Relaxed point defects in Cu7Ag (Fm-3m)

Each is one defect in a periodic cell, named by the atoms that it adds and removes. Nearby atoms may have rearranged, and its site needn't be the most stable one. Unless it was free, the lattice is the bulk crystal's, which may come from another functional.

One interstitial C atom (Ag8CCu56), relaxed in r2SCAN with the lattice free:
65
Lattice="7.3394 0 -7.3394 -7.3394 -7.3394 0 0 7.3394 -7.3394" pbc="T T T"
Cu 3.699 3.696 -14.652
Cu 7.309 7.306 -14.652
Cu 1.834 1.831 -14.578
Cu -0.009 1.834 -12.832
Cu 1.832 3.675 -12.832
Ag 0 -0.003 -11.011
Cu -1.821 1.834 -11.02
Cu 1.834 1.831 -11.013
Ag 3.669 3.666 -11.011
Cu 7.309 3.696 -11.041
Cu 1.832 5.486 -11.02
Cu 5.504 5.501 -11.012
Cu 3.699 7.306 -11.041
Cu 1.834 -3.57 -9.177
Cu -0.009 -1.824 -9.174
Cu -1.821 -0.012 -9.174
Cu 1.834 -0.005 -9.177
Cu -3.567 1.831 -9.177
Cu -0.002 1.831 -9.177
Cu 3.671 1.831 -9.177
Cu 7.235 1.831 -9.177
Cu -1.821 3.675 -9.179
Cu 1.834 3.668 -9.177
Cu 5.489 3.675 -9.174
Cu -0.009 5.486 -9.179
Cu 3.678 5.486 -9.174
Cu 1.834 7.232 -9.177
Ag -0.013 -3.661 -7.33
Cu -1.835 -1.838 -7.34
Cu 1.832 -1.824 -7.333
Ag -3.658 -0.016 -7.33
Cu 0 -0.003 -7.342
Ag 3.669 -0.003 -7.342
Cu -1.821 1.829 -7.333
Cu 1.834 1.831 -7.34
Cu 5.489 1.834 -7.333
Ag 0 3.666 -7.342
Cu 3.669 3.666 -7.342
Cu 1.837 5.486 -7.333
Cu -1.835 -3.671 -5.507
Cu -3.668 -1.838 -5.507
Cu -0.003 -1.838 -5.507
Cu 3.67 -1.838 -5.507
Cu -5.502 -0.012 -5.492
Cu -1.835 -0.006 -5.507
Cu 1.832 -0.012 -5.522
Cu 5.504 -0.004 -5.507
Cu -3.662 1.829 -5.492
Cu -0.009 1.829 -5.522
Cu 3.678 1.834 -5.522
Cu -1.835 3.667 -5.507
Cu 1.837 3.675 -5.522
Cu -0.001 5.501 -5.507
Cu 1.834 1.831 -3.776
Ag -3.658 -3.661 -3.684
Cu 0 -3.673 -3.672
Cu -5.502 -1.824 -3.681
Cu -1.835 -1.838 -3.674
Cu -3.67 -0.003 -3.672
Ag -0.013 -0.016 -3.684
Cu -1.85 1.829 -3.681
C -5.505 -5.508 -1.837
Cu -3.662 -1.824 -1.84
Cu -1.85 -0.012 -1.84
Cu -1.835 -1.838 -0.002
